Relaxed structures: R-3 MgPSe3(0001) on Fm-3m HfO2(111)

1 cell of MgPSe3(0001) on 3 of HfO2(111), with [1-210] along [1-21]; the film is strained by −3.5% and −3.5% in the plane and +2.4% along its normal. The learned potential PET-MAD placed the film on the substrate, for up to three pairs of terminations. DFT then relaxed up to 6 Å on each side of the interface, with the rest of the substrate held and the rest of the film rigid, and the same atoms of each slab alone.

The interface (21 Hf, 6 Mg, 42 O, 6 P and 18 Se atoms), relaxed in r2SCAN+rVV10:
93
Lattice="0 6.1702 0 -5.3435 -3.0851 0 0 0 51.84" pbc="T T F"
O -5.342 -1.029 6.517
O -3.56 2.056 6.517
O -1.779 5.141 6.517
Hf -3.565 -0.006 7.315
Hf -1.784 3.079 7.315
Hf -0.003 6.164 7.315
O -5.343 1.027 8.048
O -1.78 1.027 8.048
O -3.561 4.112 8.048
O -3.562 -0.002 9.449
O -1.781 3.083 9.449
O 0 6.168 9.449
Hf -3.568 -2.059 10.191
Hf -1.787 1.026 10.191
Hf -0.006 4.111 10.191
O -3.563 2.055 10.919
O 0 2.055 10.919
O -1.782 5.14 10.919
O -3.562 -2.057 12.387
O -1.781 1.028 12.387
O 0 4.114 12.387
Hf -1.781 -1.028 13.114
Hf -3.562 2.057 13.114
Hf 0 2.057 13.114
O -3.562 0 13.841
O 0 0 13.841
O -1.781 3.085 13.841
O -1.781 -1.028 15.295
O -3.562 2.057 15.295
O 0 2.057 15.295
Hf -3.562 0 16.022
Hf 0 0 16.022
Hf -1.781 3.085 16.022
O -3.562 -2.057 16.75
O -1.781 1.028 16.75
O 0 4.114 16.75
O -3.562 0 18.204
O 0 0 18.204
O -1.781 3.085 18.204
Hf -3.562 -2.057 18.931
Hf -1.781 1.028 18.931
Hf 0 4.114 18.931
O -1.781 -1.028 19.658
O -3.562 2.057 19.658
O 0 2.057 19.658
O -3.562 -2.056 21.128
O -1.781 1.028 21.128
O -0.001 4.113 21.128
Hf -1.781 -1.028 21.856
Hf -3.562 2.057 21.859
Hf 0 2.057 21.856
O -3.563 0.001 22.597
O 0 0 22.597
O -1.782 3.085 22.598
O -1.781 -1.028 23.998
O -3.563 2.057 24.002
O 0 2.056 23.998
Hf -3.563 -0.002 24.73
Hf -0.002 0.001 24.73
Hf -1.78 3.086 24.731
O -3.562 -2.053 25.506
O -1.779 1.027 25.506
O -0.004 4.111 25.506
Se -3.567 -0.036 28.165
Se -0.031 0.019 28.164
Se -1.749 3.099 28.165
P -3.564 2.056 28.781
Mg -0.001 2.055 29.913
Mg -1.783 5.14 29.902
P -3.564 2.054 31.014
Se -3.558 -2.034 31.654
Se -1.764 1.009 31.654
Se -0.026 4.105 31.654
Se -3.538 -0.002 35.01
Se -1.795 3.103 35.01
Se -0.015 6.144 35.011
P 0 2.054 35.65
Mg -3.564 2.053 36.747
Mg -1.783 5.138 36.778
P -0.003 2.053 37.876
Se -5.334 1.047 38.514
Se -1.809 1.024 38.515
Se -3.552 4.086 38.514
Se -5.326 -3.073 41.855
Se -3.586 0.02 41.854
Se -1.792 3.065 41.854
P -1.786 -1.025 42.496
Mg -3.567 2.061 43.607
Mg -0.005 2.061 43.596
P -1.785 -1.025 44.72
Se -3.59 -2.063 45.358
Se -5.327 1.014 45.357
Se -1.78 1.056 45.359

The strained slab of R-3 MgPSe3(0001) alone (6 Mg, 6 P and 18 Se atoms), relaxed in r2SCAN+rVV10:
30
Lattice="0 6.1702 0 -5.3435 -3.0851 0 0 0 30.24" pbc="T T F"
Se -3.571 -0.03 6.521
Se -0.026 0.009 6.52
Se -1.763 3.089 6.52
P -3.568 2.051 7.154
Mg -0.005 2.05 8.273
Mg -1.787 5.135 8.263
P -3.567 2.05 9.386
Se -3.561 -2.036 10.02
Se -1.766 1.002 10.02
Se -0.031 4.099 10.019
Se -3.534 -0.008 13.37
Se -1.791 3.097 13.37
Se -0.011 6.138 13.371
P -5.341 -1.038 14.01
Mg -3.561 2.047 15.107
Mg -1.78 5.132 15.138
P -5.343 -1.039 16.236
Se -5.331 1.041 16.874
Se -1.805 1.017 16.875
Se -3.548 4.08 16.874
Se -3.582 0.014 20.214
Se -5.322 3.091 20.215
Se -1.789 3.058 20.214
P -1.783 5.139 20.856
Mg -3.564 2.055 21.967
Mg -0.001 2.055 21.956
P -1.781 5.138 23.08
Se -3.586 -2.069 23.718
Se -5.324 1.008 23.717
Se -1.777 1.05 23.719
